Relaxed crystal structures

KTl15Bi4 (P4/mmm), relaxed in r2SCAN+rVV10:
{"group": "P4/mmm", "cell": {"a": 5.071, "c": 23.645}, "sites": [["K", "1a", 0, 0, 0], ["Tl", "1c", 0.5, 0.5, 0], ["Tl", "2e", 0, 0.5, 0.5], ["Tl", "2h", 0.5, 0.5, 0.2031], ["Tl", "2h", 0.5, 0.5, 0.4011], ["Tl", "4i", 0, 0.5, 0.1033], ["Tl", "4i", 0, 0.5, 0.3015], ["Bi", "2g", 0, 0, 0.1903], ["Bi", "2g", 0, 0, 0.3977]]}

KBaBi2O6 (Fm-3m), relaxed in r2SCAN+rVV10:
{"group": "Fm-3m", "cell": {"a": 8.512}, "sites": [["K", "4a", 0, 0, 0], ["Ba", "4b", 0.5, 0.5, 0.5], ["Bi", "8c", 0.25, 0.25, 0.25], ["O", "24d", 0, 0.25, 0.25]]}

K3BaBi4O12 (Im-3m), relaxed in r2SCAN+rVV10:
{"group": "Im-3m", "cell": {"a": 8.419}, "sites": [["Ba", "2a", 0, 0, 0], ["K", "6b", 0, 0.5, 0.5], ["Bi", "8c", 0.25, 0.25, 0.25], ["O", "24h", 0, 0.2451, 0.2451]]}

KBa3Bi3SnO12 (R-3m), relaxed in r2SCAN+rVV10:
{"group": "R-3m", "cell": {"a": 12.002, "c": 7.389}, "sites": [["Sn", "3a", 0, 0, 0], ["K", "3b", 0, 0, 0.5], ["Ba", "9d", 0.5, 0, 0.5], ["Bi", "9e", 0.5, 0, 0], ["O", "18h", 0.0832, 0.1664, 0.1557], ["O", "18g", 0.2545, 0, 0.5]]}

Cs5Na4Bi (P4/m), relaxed in r2SCAN+rVV10:
{"group": "P4/m", "cell": {"a": 10.849, "c": 5.299}, "sites": [["Bi", "1a", 0, 0, 0], ["Cs", "1d", 0.5, 0.5, 0.5], ["Cs", "4j", 0.3703, 0.1514, 0], ["Na", "4k", 0.0831, 0.1953, 0.5]]}

KBa3Bi4O12 (P-42m), relaxed in r2SCAN+rVV10:
{"group": "P-42m", "cell": {"a": 6.067, "c": 8.656}, "sites": [["K", "1a", 0, 0, 0], ["Ba", "1b", 0.5, 0.5, 0.5], ["Ba", "1c", 0, 0, 0.5], ["Ba", "1d", 0.5, 0.5, 0], ["Bi", "4m", 0, 0.5, 0.2481], ["O", "2e", 0.5, 0, 0], ["O", "2f", 0.5, 0, 0.5], ["O", "4n", 0.2212, 0.2212, 0.2594], ["O", "4n", 0.2882, 0.2882, 0.7471]]}

CsBaBi2O6 (Fm-3m), relaxed in r2SCAN+rVV10:
{"group": "Fm-3m", "cell": {"a": 8.618}, "sites": [["Cs", "4a", 0, 0, 0], ["Ba", "4b", 0.5, 0.5, 0.5], ["Bi", "8c", 0.25, 0.25, 0.25], ["O", "24d", 0, 0.25, 0.25]]}

K3Ba2Bi5O15 (R-3m), relaxed in r2SCAN+rVV10:
{"group": "R-3m", "cell": {"a": 5.993, "c": 36.702}, "sites": [["Bi", "3a", 0, 0, 0], ["Bi", "6c", 0, 0, 0.2002], ["Bi", "6c", 0, 0, 0.3991], ["Ba", "6c", 0, 0, 0.0997], ["K", "6c", 0, 0, 0.3003], ["K", "3b", 0, 0, 0.5], ["O", "9d", 0.5, 0, 0.5], ["O", "18h", 0.4997, 0.5003, 0.1001], ["O", "18h", 0.5051, 0.4949, 0.2983]]}

K4Ba3Bi7O21 (R-3m), relaxed in r2SCAN+rVV10:
{"group": "R-3m", "cell": {"a": 6, "c": 51.455}, "sites": [["Bi", "3a", 0, 0, 0], ["Bi", "6c", 0, 0, 0.1428], ["Bi", "6c", 0, 0, 0.2864], ["Bi", "6c", 0, 0, 0.4283], ["Ba", "6c", 0, 0, 0.071], ["Ba", "3b", 0, 0, 0.5], ["K", "6c", 0, 0, 0.2146], ["K", "6c", 0, 0, 0.3568], ["O", "9d", 0.5, 0, 0.5], ["O", "18h", 0.5007, 0.4993, 0.0715], ["O", "18h", 0.4992, 0.5008, 0.2141], ["O", "18h", 0.5048, 0.4952, 0.3584]]}

K4Ba3Bi7O21 (P4/mmm), relaxed in r2SCAN+rVV10:
{"group": "P4/mmm", "cell": {"a": 4.241, "c": 29.818}, "sites": [["Ba", "1a", 0, 0, 0], ["K", "2g", 0, 0, 0.1437], ["Ba", "2g", 0, 0, 0.2868], ["K", "2g", 0, 0, 0.4326], ["Bi", "2h", 0.5, 0.5, 0.0729], ["Bi", "2h", 0.5, 0.5, 0.2137], ["Bi", "2h", 0.5, 0.5, 0.3595], ["Bi", "1d", 0.5, 0.5, 0.5], ["O", "1c", 0.5, 0.5, 0], ["O", "2h", 0.5, 0.5, 0.1431], ["O", "2h", 0.5, 0.5, 0.2862], ["O", "2h", 0.5, 0.5, 0.4283], ["O", "4i", 0, 0.5, 0.0676], ["O", "4i", 0, 0.5, 0.218], ["O", "4i", 0, 0.5, 0.3524], ["O", "2e", 0, 0.5, 0.5]]}

K4Ba3Bi7O21 (R3), relaxed in r2SCAN+rVV10:
{"group": "R3", "cell": {"a": 15.886, "c": 7.356}, "sites": [["Bi", "3a", 0, 0, 0], ["Bi", "9b", 0.1449, 0.4301, -0.001], ["Bi", "9b", 0.8584, 0.5719, -0.0012], ["K", "3a", 0, 0, 0.4998], ["Ba", "9b", 0.1435, 0.4294, 0.4988], ["K", "9b", 0.8573, 0.5717, 0.499], ["O", "9b", 0.0712, 0.2193, 0.5042], ["O", "9b", 0.2142, 0.6415, 0.4966], ["O", "9b", 0.3553, 0.0664, 0.4995], ["O", "9b", 0.5045, 0.5066, 0.4938], ["O", "9b", 0.6401, 0.9231, 0.5029], ["O", "9b", 0.7891, 0.3579, 0.489], ["O", "9b", 0.9253, 0.785, 0.5077]]}
